Relaxed surfaces of SrPdGa3 (Cmcm)

Miller indices refer to the conventional cell with roughly a = 6.3 Å, b = 10.3 Å, c = 5.9 Å. A slab's termination, or an adsorbate's site, needn't be the most stable one. Unless it was free, the lattice is the bulk crystal's, which may come from another functional.

A (110) slab (18 Ga, 6 Pd and 6 Sr atoms), relaxed in LDA:
30
Lattice="5.8763 0 0 0 6.0181 0 0 0 29.7713" pbc="T T F"
Ga 1.469 3.08 7.805
Ga 2.998 1.085 8.058
Ga 5.816 1.085 8.058
Sr 4.407 4.075 8.164
Pd 1.469 5.274 8.894
Pd 4.407 0.842 10.129
Sr 1.469 2.048 10.898
Ga 0.046 5.065 10.972
Ga 2.892 5.065 10.972
Ga 4.407 2.988 11.289
Ga 1.469 5.735 13.067
Ga 2.957 3.632 13.386
Ga 5.857 3.632 13.386
Sr 4.407 0.667 13.623
Pd 1.469 1.84 14.337
Pd 4.407 3.594 15.435
Sr 1.469 4.767 16.149
Ga 0.019 1.802 16.385
Ga 2.919 1.802 16.385
Ga 4.407 5.717 16.704
Ga 1.469 2.446 18.482
Ga 2.984 0.369 18.799
Ga 5.831 0.369 18.799
Sr 4.407 3.386 18.874
Pd 1.469 4.592 19.642
Pd 4.407 0.159 20.877
Sr 1.469 1.359 21.607
Ga 0.06 4.349 21.713
Ga 2.878 4.349 21.713
Ga 4.407 2.354 21.966

A (011) slab (30 Ga, 10 Pd and 10 Sr atoms), relaxed in LDA:
50
Lattice="6.3035 0 0 0 11.8182 0 0 0 27.1467" pbc="T T F"
Ga 0 0.909 8.062
Pd 0 7.507 8.11
Sr 3.152 0.225 8.327
Sr 3.152 5.876 8.436
Ga 1.883 8.999 8.408
Ga 4.421 8.999 8.408
Ga 1.384 2.98 8.573
Ga 4.919 2.98 8.573
Ga 0 5.131 8.606
Pd 0 10.508 9.044
Pd 3.152 2.843 10.317
Ga 3.152 8.188 10.627
Ga 1.718 10.346 10.929
Ga 4.586 10.346 10.929
Ga 1.335 4.449 10.956
Ga 4.969 4.449 10.956
Sr 0 7.497 10.961
Sr 0 1.32 11.164
Ga 3.152 0.646 11.461
Pd 3.152 6.006 11.733
Pd 0 10.167 12.799
Ga 0 3.79 13.117
Sr 3.152 3.062 13.476
Ga 1.734 0 13.573
Ga 4.57 0 13.573
Ga 1.433 5.909 13.573
Ga 4.871 5.909 13.573
Sr 3.152 8.756 13.671
Ga 0 8.028 14.029
Pd 0 1.651 14.348
Pd 3.152 5.812 15.413
Ga 3.152 11.173 15.686
Sr 0 10.498 15.983
Ga 1.718 1.472 16.218
Ga 4.586 1.472 16.218
Sr 0 4.321 16.186
Ga 1.335 7.369 16.191
Ga 4.969 7.369 16.191
Ga 3.152 3.63 16.519
Pd 3.152 8.975 16.83
Pd 0 1.31 18.103
Ga 0 6.687 18.541
Ga 1.384 8.838 18.574
Ga 4.919 8.838 18.574
Ga 1.883 2.819 18.738
Ga 4.421 2.819 18.738
Sr 3.152 5.942 18.711
Sr 3.152 11.593 18.82
Pd 0 4.311 19.037
Ga 0 10.909 19.085

A (131) slab (24 Ga, 8 Pd and 8 Sr atoms), relaxed in LDA:
40
Lattice="8.4112 0 0 1.7433 8.4395 0 0 0 24.931" pbc="T T F"
Ga 2.786 4.755 7.699
Ga 7.665 1.44 7.878
Ga 8.739 5.406 7.948
Sr 5.554 6.348 8.311
Sr 4.45 2.056 8.505
Pd 1.49 0.668 8.591
Pd 8.547 7.76 8.667
Ga 7.154 3.689 8.923
Ga 1.32 3.101 9.01
Ga 2.406 6.882 9.161
Ga 3.402 4.683 10.336
Ga 7.016 8.048 10.517
Ga 2.755 0.133 10.598
Pd 5.709 3.897 10.911
Sr 7.977 1.115 11.067
Pd 2.445 2.564 11.246
Sr 8.67 5.351 11.251
Ga 5.542 6.261 11.762
Ga 2.962 6.824 11.762
Ga 4.753 1.791 11.873
Ga 7.563 7.939 13.058
Ga 0.943 2.907 13.169
Ga 6.774 3.47 13.169
Sr 3.645 4.379 13.68
Pd 9.871 7.166 13.685
Sr 2.596 0.176 13.864
Pd 6.607 5.833 14.02
Ga 7.817 1.158 14.333
Ga 5.299 1.683 14.414
Ga 8.914 5.048 14.595
Ga 1.499 2.848 15.77
Ga 2.585 6.629 15.921
Ga 5.162 6.041 16.008
Pd 0.671 0.623 16.34
Pd 3.768 1.971 16.264
Sr 7.866 7.675 16.426
Sr 6.762 3.383 16.62
Ga 3.577 4.325 16.983
Ga 4.651 8.29 17.053
Ga 1.119 4.975 17.232

A (111) slab (18 Ga, 6 Pd and 6 Sr atoms), relaxed in LDA:
30
Lattice="6.0181 0 0 2.717 7.9603 0 0 0 27.1713" pbc="T T F"
Sr 4.728 7.698 7.832
Ga 4.911 1.085 8.603
Ga 3.536 4.841 8.853
Ga 2.837 2.471 9.099
Pd 7.927 6.693 9.155
Ga 5.868 5.538 9.78
Pd 0.851 1.398 10.135
Ga 5.095 3.176 10.431
Ga 3.722 6.929 10.811
Sr 3.951 0.211 11.59
Sr 2.041 4.089 11.689
Ga 5.122 5.34 12.415
Ga 0.922 1.147 12.652
Pd 5.162 2.895 12.979
Ga 2.985 6.652 13.278
Ga 3.033 2.024 13.893
Pd 6.874 5.781 14.192
Ga 5.096 7.528 14.52
Ga 6.914 3.336 14.756
Sr 3.977 4.586 15.482
Sr 5.368 0.505 15.581
Ga 2.296 1.746 16.361
Ga 6.941 5.5 16.74
Pd 5.167 7.278 17.036
Ga 6.168 3.138 17.391
Pd 4.109 1.983 18.016
Ga 3.182 6.205 18.073
Ga 2.482 3.835 18.318
Ga 7.125 7.591 18.569
Sr 1.29 0.978 19.34

A (133) slab (42 Ga, 14 Pd and 14 Sr atoms), relaxed in LDA:
70
Lattice="10.7557 0 0 4.8876 10.7601 0 0 0 26.7418" pbc="T T F"
Sr 11.65 5.933 7.763
Ga 1.38 0.267 8.117
Pd 4.443 6.178 8.097
Ga 14.063 8.286 8.172
Ga 11.864 2.754 8.257
Ga 3.312 4.108 8.63
Ga 3.545 1.626 8.928
Ga 6.623 6.873 8.872
Pd 5.435 9.028 9.148
Sr 6.417 3.527 9.236
Sr 8.89 9.184 9.172
Pd 9.958 3.684 9.516
Ga 8.798 5.84 9.501
Ga 11.974 8.516 9.533
Ga 6.756 0.203 9.808
Ga 8.803 1.66 10.245
Ga 14.143 9.873 10.422
Ga 12.093 4.331 10.574
Pd 10.909 6.592 10.681
Sr 3.75 6.542 10.887
Pd 4.723 0.943 11.013
Sr 1.138 0.941 11.112
Ga 3.674 3.22 11.233
Ga 6.885 5.872 11.354
Ga 6.441 8.421 11.369
Ga 6.797 1.81 12.131
Ga 8.901 7.306 12.069
Ga 8.456 9.867 12.191
Sr 9.291 4.032 12.434
Pd 5.699 4.039 12.454
Sr 11.586 9.187 12.631
Pd 4.426 9.218 12.668
Ga 9.161 0.719 12.802
Ga 11.93 5.955 12.934
Ga 1.693 3.4 12.973
Ga 3.713 4.805 13.808
Ga 13.951 7.36 13.768
Ga 6.482 10.041 13.94
Pd 11.217 1.542 14.074
Sr 4.057 1.573 14.11
Sr 6.353 6.729 14.307
Pd 9.944 6.722 14.288
Ga 7.187 0.893 14.551
Ga 8.847 8.95 14.611
Ga 6.742 3.454 14.673
Ga 9.202 2.339 15.373
Ga 8.758 4.888 15.387
Ga 11.97 7.54 15.508
Sr 14.505 9.82 15.63
Pd 10.921 9.817 15.729
Sr 11.894 4.219 15.854
Pd 4.735 4.169 16.061
Ga 3.551 6.429 16.168
Ga 1.5 0.887 16.32
Ga 6.84 9.1 16.496
Ga 8.887 10.557 16.934
Ga 3.669 2.244 17.209
Ga 6.845 4.92 17.241
Pd 5.685 7.076 17.226
Sr 9.226 7.233 17.506
Sr 6.754 1.576 17.57
Pd 10.209 1.732 17.593
Ga 12.098 9.134 17.814
Ga 9.021 3.887 17.869
Ga 12.331 6.652 18.112
Ga 3.779 8.006 18.485
Ga 1.58 2.474 18.57
Pd 11.2 4.582 18.645
Ga 14.264 10.493 18.624
Sr 3.994 4.827 18.979

A (112) slab (24 Ga, 8 Pd and 8 Sr atoms), relaxed in LDA:
40
Lattice="6.0181 0 0 -0.5842 12.2423 0 0 0 24.8757" pbc="T T F"
Ga 2.178 11.939 7.722
Sr 4.84 5.137 7.967
Ga 3.54 2.078 8.087
Ga 0.416 8.138 8.079
Pd 0.35 10.577 8.473
Pd 1.921 3.709 8.982
Ga 1.777 6.175 9.011
Ga 4.551 12.174 9.049
Sr 3.4 9.075 9.087
Ga -0.111 2.369 9.179
Ga 5.646 7.025 10.338
Ga 3.746 3.361 10.604
Sr 2.061 0.373 10.658
Ga 0.31 9.482 10.671
Pd 3.55 5.852 10.787
Pd 4.536 11.089 11.395
Ga 5.135 1.349 11.66
Sr 0.699 4.302 11.709
Ga 1.776 7.391 11.743
Ga 2.462 9.88 12.005
Ga 2.972 2.362 12.871
Ga 3.657 4.851 13.133
Sr 4.735 7.941 13.166
Ga 0.299 10.893 13.216
Pd 0.898 1.154 13.481
Pd 1.884 6.39 14.088
Ga 5.123 2.761 14.205
Sr 3.373 11.869 14.218
Ga 1.688 8.882 14.271
Ga -0.212 5.218 14.538
Ga 5.545 9.873 15.697
Ga 0.883 0.069 15.826
Sr 2.034 3.167 15.788
Ga 3.657 6.068 15.864
Pd 3.513 8.533 15.894
Pd 5.083 1.666 16.402
Ga 5.018 4.105 16.796
Ga 1.894 10.164 16.788
Sr 0.594 7.105 16.909
Ga 3.256 0.303 17.153

A (101) slab (30 Ga, 10 Pd and 10 Sr atoms), relaxed in LDA:
50
Lattice="8.6177 0 0 0 10.2537 0 0 0 24.266" pbc="T T F"
Ga 3.578 5.293 7.736
Ga 5.611 6.802 7.665
Ga 1.302 8.579 7.665
Ga 7.887 10.087 7.736
Sr 5.571 2.391 7.819
Sr 1.262 2.736 7.819
Ga 7.614 5.198 7.864
Ga 3.306 10.182 7.864
Pd 1.301 6.146 7.989
Pd 5.61 9.234 7.989
Ga 5.592 5.136 9.829
Ga 1.284 10.245 9.829
Pd 7.638 1.07 9.929
Ga 3.292 1.591 9.912
Ga 7.601 3.536 9.912
Pd 3.33 4.057 9.929
Sr 3.298 7.594 9.994
Sr 7.607 7.787 9.994
Ga 5.355 0.025 10.178
Ga 1.047 5.102 10.178
Ga 3.283 0.015 12.063
Sr 1.002 2.41 12.133
Sr 5.311 2.717 12.133
Ga 7.592 5.112 12.063
Pd 5.311 6.143 12.133
Ga 1.002 6.768 12.133
Ga 5.311 8.613 12.133
Pd 1.002 9.238 12.133
Ga 7.338 0.015 12.203
Ga 3.03 5.112 12.203
Ga 5.266 0.025 14.088
Ga 0.957 5.102 14.088
Pd 2.983 1.07 14.337
Pd 7.292 4.057 14.337
Sr 7.323 7.594 14.272
Sr 3.014 7.787 14.272
Ga 7.329 1.591 14.354
Ga 3.02 3.536 14.354
Ga 5.029 5.136 14.437
Ga 0.72 10.245 14.437
Pd 0.703 6.146 16.277
Pd 5.012 9.234 16.277
Sr 5.05 2.391 16.447
Sr 0.741 2.736 16.447
Ga 3.007 5.198 16.402
Ga 7.316 10.182 16.402
Ga 7.043 5.293 16.53
Ga 2.735 10.087 16.53
Ga 5.01 6.802 16.601
Ga 0.701 8.579 16.601

A (241) slab (36 Ga, 12 Pd and 12 Sr atoms), relaxed in LDA:
60
Lattice="8.4112 0 0 -2.5626 11.9854 0 0 0 26.9387" pbc="T T F"
Ga 7.692 1.226 7.897
Sr 4.44 2.013 8.427
Ga 7.206 3.632 8.591
Ga 1.336 3.278 8.723
Pd 1.526 0.822 8.803
Ga -1.474 8.287 8.883
Ga 4.476 8.91 8.906
Sr 1.304 9.886 9.089
Pd 4.226 11.346 9.147
Ga 3.276 4.964 9.56
Ga -1.866 10.688 9.791
Sr 0.194 5.875 10.235
Ga 2.934 7.376 10.236
Pd 5.61 4.325 10.283
Ga 5.471 6.837 10.448
Ga 5.273 0.053 10.889
Ga 2.76 0.561 10.885
Pd 2.459 3.06 11.008
Sr 7.983 1.59 11.184
Ga -0.869 8.769 11.458
Ga 4.776 2.458 11.724
Pd 1.475 8.125 12.115
Sr 4.38 9.579 12.144
Ga -1.337 11.139 12.4
Ga 6.775 4.383 12.533
Ga 1.235 10.588 12.503
Ga 0.917 3.887 12.734
Sr 3.642 5.418 12.847
Pd 6.546 6.876 12.756
Ga 5.805 0.48 13.412
Ga 0.461 6.329 13.527
Sr 2.625 1.39 14.091
Ga 5.349 2.922 14.205
Pd 5.569 11.918 14.183
Ga -0.509 2.425 14.406
Ga 2.468 8.206 14.436
Ga 5.041 7.655 14.538
Sr -0.676 9.215 14.795
Pd 2.229 10.669 14.823
Ga 1.49 4.351 15.215
Ga 4.573 10.025 15.481
Sr 6.695 5.218 15.754
Pd 3.808 3.749 15.93
Ga 0.994 6.756 16.049
Ga 3.506 6.248 16.054
Ga -1.767 11.957 16.49
Sr 6.073 0.934 16.704
Pd 0.657 2.483 16.656
Ga 0.77 11.418 16.703
Ga 5.57 8.106 17.147
Ga 2.99 1.845 17.379
Pd -0.522 7.448 17.791
Sr 2.4 8.908 17.85
Ga -0.772 9.884 18.033
Pd 4.74 5.987 18.136
Ga 5.178 10.507 18.056
Ga 4.931 3.531 18.216
Ga 7.472 3.176 18.348
Sr 1.827 4.796 18.512
Ga 6.985 5.583 19.042

A (223) slab (42 Ga, 14 Pd and 14 Sr atoms), relaxed in LDA:
70
Lattice="6.0181 0 0 2.1328 19.9411 0 0 0 27.1716" pbc="T T F"
Sr 2.052 0.071 7.81
Ga 2.239 14.636 8.232
Ga 2.962 17.063 8.28
Ga 4.916 1.266 8.846
Pd 7.343 18.796 8.921
Ga 6.448 10.963 9
Pd 6.389 13.421 9.112
Sr 4.813 7.997 9.292
Ga 5.311 17.498 9.324
Ga 4.562 15.061 9.486
Ga 2.83 2.533 9.578
Ga 3.492 4.916 9.8
Sr 3.413 12.018 9.928
Ga 1.77 9.148 10.187
Pd 0.851 1.278 10.402
Pd 1.901 6.695 10.451
Ga 3.143 18.699 10.598
Ga 5.867 5.42 10.815
Ga 5.089 2.978 11.018
Sr 7.488 15.737 11.009
Ga 5.658 10.163 11.401
Ga 6.359 12.631 11.432
Sr 6.085 19.755 11.594
Ga 4.538 16.817 11.877
Pd 3.549 9.074 11.981
Pd 4.565 14.314 11.972
Ga 3.725 6.571 12.099
Sr 2.033 3.598 12.444
Ga 2.483 13.228 12.714
Ga 0.91 0.529 12.817
Ga 1.787 10.719 12.75
Ga 2.406 17.946 12.971
Sr 6.706 7.639 13.083
Ga 5.12 4.703 13.389
Pd 5.149 2.186 13.451
Pd 6.303 16.88 13.721
Ga 6.332 14.363 13.783
Sr 4.746 11.427 14.088
Ga 3.028 1.12 14.2
Ga 3.647 8.347 14.421
Ga 4.524 18.537 14.354
Ga 2.951 5.838 14.457
Sr 3.401 15.468 14.728
Ga 1.709 12.495 15.073
Pd 0.869 4.752 15.199
Pd 1.885 9.992 15.191
Ga 0.896 2.249 15.294
Sr 7.5 19.252 15.578
Ga 5.093 6.435 15.74
Ga 5.795 8.903 15.77
Sr 3.964 3.329 16.163
Ga 6.363 16.088 16.154
Ga 5.585 13.647 16.356
Ga 2.29 0.367 16.574
Pd 3.533 12.371 16.721
Pd 4.583 17.789 16.77
Ga 3.664 9.918 16.984
Sr 2.021 7.048 17.244
Ga 1.942 14.15 17.372
Ga 2.604 16.533 17.594
Ga 0.872 4.005 17.686
Ga 6.142 1.568 17.848
Sr 6.639 11.069 17.879
Pd 5.063 5.645 18.059
Ga 5.004 8.103 18.172
Pd 4.109 0.27 18.25
Ga 6.536 17.8 18.326
Ga 2.471 2.003 18.892
Ga 3.195 4.43 18.939
Sr 3.382 18.996 19.362

A (332) slab (42 Ga, 14 Pd and 14 Sr atoms), relaxed in LDA:
70
Lattice="6.0181 0 0 -0.5842 20.6426 0 0 0 28.2536" pbc="T T F"
Sr 1.421 20.077 7.865
Ga 4.962 0.843 8.37
Ga 2.941 2.253 8.8
Sr 4.731 12.196 9.337
Ga 0.226 17.423 9.37
Pd 4.604 19.267 9.357
Pd 0.822 1.596 9.814
Ga 1.607 13.687 9.826
Ga 4.961 3.301 9.889
Ga 5.544 15.143 10.059
Ga 2.519 18.323 10.209
Sr 1.971 4.465 10.742
Pd 1.911 11.472 10.82
Ga 3.523 9.576 10.875
Ga 0.406 19.918 10.9
Ga 1.792 16.089 11.242
Ga 4.94 5.764 11.312
Pd 3.557 14.271 11.27
Sr 3.967 0.53 11.542
Ga -0.144 10.434 11.643
Ga 2.916 7.271 11.671
Ga 0.952 1.728 12.321
Sr 4.755 17.242 12.303
Pd 5.182 3.5 12.386
Ga 3.713 12.017 12.402
Pd 0.83 6.489 12.843
Ga 5.117 8.293 12.839
Ga 1.826 18.602 12.82
Sr 0.637 13.405 12.921
Ga 3.038 2.834 13.363
Ga -0.275 20.07 13.401
Sr 2.071 9.394 13.808
Ga 3.612 14.529 13.779
Pd 1.831 16.299 13.798
Ga 0.915 4.28 13.995
Ga 5.103 10.775 14.259
Sr 3.948 5.661 14.445
Ga 2.406 0.526 14.475
Pd 3.603 19.398 14.455
Ga 2.98 12.221 14.89
Ga -0.309 15.627 14.852
Sr 5.381 1.65 15.332
Ga 0.901 6.762 15.414
Pd 5.188 8.566 15.41
Ga 3.608 17.096 15.433
Ga 2.306 3.038 15.851
Pd 0.836 11.555 15.867
Ga 5.066 13.327 15.933
Sr 0.679 18.456 15.95
Ga 0.144 4.621 16.61
Ga 3.102 7.784 16.583
Sr 2.051 14.525 16.711
Ga 1.078 9.291 16.942
Pd 2.461 0.784 16.983
Ga 3.642 19.609 17.011
Pd 4.107 3.583 17.434
Ga 2.495 5.479 17.379
Ga 5.028 15.78 17.354
Sr 4.047 10.59 17.512
Ga 2.915 17.375 18.045
Ga -0.11 20.555 18.195
Ga 4.412 1.368 18.428
Ga 1.057 11.753 18.365
Pd 5.197 13.459 18.44
Sr 1.287 2.859 18.916
Pd 0.83 16.431 18.896
Ga 5.207 18.274 18.884
Ga 3.078 12.802 19.454
Ga 1.056 14.212 19.883
Sr 4.013 15.62 20.389

A (010) slab (18 Ga, 6 Pd and 6 Sr atoms), relaxed in LDA:
30
Lattice="5.8763 0 0 0 6.3035 0 0 0 30.4679" pbc="T T F"
Sr 4.407 0 7.864
Ga 4.407 3.152 8.374
Pd 1.469 0 9.368
Ga 2.964 1.824 10.088
Ga 5.85 1.824 10.088
Ga 2.964 4.48 10.088
Ga 5.85 4.48 10.088
Pd 4.407 0 11.122
Ga 1.469 3.152 11.786
Sr 1.469 0 12.501
Sr 4.407 3.152 12.787
Ga 4.407 0 13.579
Pd 1.469 3.152 14.236
Ga 0 1.384 15.234
Ga 2.938 1.384 15.234
Ga 0 4.919 15.234
Ga 2.938 4.919 15.234
Pd 4.407 3.152 16.232
Ga 1.469 0 16.889
Sr 1.469 3.152 17.681
Sr 4.407 0 17.967
Ga 4.407 3.152 18.682
Pd 1.469 0 19.346
Ga 0.026 1.824 20.38
Ga 2.912 1.824 20.38
Ga 0.026 4.48 20.38
Ga 2.912 4.48 20.38
Pd 4.407 0 21.099
Ga 1.469 3.152 22.094
Sr 1.469 0 22.604

A (151) slab (36 Ga, 12 Pd and 12 Sr atoms), relaxed in LDA:
60
Lattice="8.6177 0 0 2.9092 11.906 0 0 0 26.7249" pbc="T T F"
Ga 1.028 1.797 7.726
Sr 3.345 4.023 8.091
Ga 7.915 10.999 8.426
Ga 3.82 11.252 8.435
Pd 5.257 1.51 8.732
Ga 2.931 0.982 9.205
Ga 7.638 1.4 9.21
Pd 10.17 10.84 9.27
Ga 5.688 5.815 9.376
Sr 3.548 8.162 9.513
Sr 8.038 8.001 9.706
Ga 5.829 10.315 9.659
Ga 0.973 3.022 10.073
Ga 5.654 3.385 10.246
Pd 1.412 5.457 10.271
Ga 7.642 5.017 10.905
Pd 3.299 2.716 11.058
Ga 3.724 5.225 11.09
Ga 10.228 9.72 11.412
Sr 5.293 0.217 11.47
Sr 1.007 0.097 11.673
Ga 7.626 2.472 11.663
Ga 5.675 6.914 11.801
Pd 5.948 9.39 11.923
Ga 10.235 7.202 11.999
Pd 7.934 6.612 12.853
Ga 3.666 8.934 12.855
Ga 8.203 9.1 12.954
Sr 1.328 4.08 13.221
Ga 3.27 1.647 13.295
Ga 3.647 6.379 13.429
Sr 5.588 3.946 13.504
Ga 10.24 10.832 13.771
Pd 7.599 1.415 13.872
Ga 6.159 10.999 13.869
Ga 5.299 0.825 14.726
Pd 3.877 10.543 14.802
Ga 1.241 1.113 14.923
Ga 7.908 5.554 15.062
Sr 5.909 7.93 15.052
Sr 10.241 7.809 15.254
Ga 8.215 10.213 15.313
Ga 3.192 2.802 15.635
Pd 3.617 5.311 15.667
Ga 7.891 3.009 15.82
Pd 5.504 2.569 16.454
Ga 1.262 4.641 16.479
Ga 5.943 5.005 16.652
Sr 7.496 0.026 17.019
Ga 3.996 9.618 17.066
Sr 6.278 11.77 17.211
Ga 1.228 2.211 17.349
Ga 7.896 6.627 17.515
Ga 3.985 7.045 17.52
Pd 8.273 9.093 17.455
Pd 1.659 6.517 17.993
Ga 6.005 8.681 18.29
Ga 10.528 8.933 18.299
Sr 3.572 4.004 18.634
Ga 5.888 6.229 18.999
